Relaxed crystal structures

TiO(OH) (R3m), relaxed in r2SCAN:
{"group": "R3m", "cell": {"a": 3.059, "c": 13.979}, "sites": [["Ti", "3a", 0, 0, 0], ["O", "3a", 0, 0, 0.4146], ["O", "3a", 0, 0, 0.5989], ["H", "3a", 0, 0, 0.4868]]}

TiOF (Pmmn), relaxed in r2SCAN:
{"group": "Pmmn", "origin": 2, "cell": {"a": 3.771, "b": 3.273, "c": 5.596}, "sites": [["Ti", "2b", 0.25, 0.75, 0.1736], ["O", "2a", 0.25, 0.25, 0.9215], ["F", "2a", 0.25, 0.25, 0.3868]]}

TiOF (C2/m), relaxed in r2SCAN:
{"group": "C2/m", "cell": {"a": 9.372, "b": 4.027, "c": 5.79, "beta": 110.6}, "sites": [["Ti", "2a", 0, 0, 0], ["Ti", "4i", 0.6559, 0, 0.834], ["O", "2b", 0, 0.5, 0], ["O", "4i", 0.1616, 0, 0.839], ["F", "4i", 0.1757, 0, 0.3076], ["F", "2d", 0, 0.5, 0.5]]}

ScTi3O6 (R3), relaxed in r2SCAN:
{"group": "R3", "cell": {"a": 5.147, "c": 14.106}, "sites": [["Sc", "3a", 0, 0, 0.355], ["Ti", "3a", 0, 0, 0.1511], ["Ti", "3a", 0, 0, 0.6471], ["Ti", "3a", 0, 0, 0.8483], ["O", "9b", 0.3005, -0.0156, 0.2479], ["O", "9b", 0.694, -0.0133, 0.748]]}

Ti2O3F (Amm2), relaxed in r2SCAN:
{"group": "Amm2", "cell": {"a": 2.956, "b": 6.463, "c": 6.851}, "sites": [["Ti", "2b", 0.5, 0, 0.488], ["Ti", "2a", 0, 0, 0.0266], ["O", "2a", 0, 0, 0.3012], ["O", "4e", 0.5, 0.1981, 0.0045], ["F", "2a", 0, 0, 0.7041]]}

Ti2O3F (Amm2), relaxed in r2SCANh:
{"group": "Amm2", "cell": {"a": 2.974, "b": 6.441, "c": 6.841}, "sites": [["Ti", "2b", 0.5, 0, 0.488], ["Ti", "2a", 0, 0, 0.0269], ["O", "2a", 0, 0, 0.2898], ["O", "4e", 0.5, 0.195, -0.0016], ["F", "2a", 0, 0, 0.702]]}

Ti2O3F (Imm2), relaxed in r2SCAN:
{"group": "Imm2", "cell": {"a": 3.845, "b": 3.916, "c": 9.575}, "sites": [["Ti", "2b", 0, 0.5, 0.247], ["Ti", "2a", 0, 0, 0.9861], ["O", "2a", 0, 0, 0.7911], ["O", "2b", 0, 0.5, 0.0464], ["O", "2b", 0, 0.5, 0.4595], ["F", "2a", 0, 0, 0.2143]]}
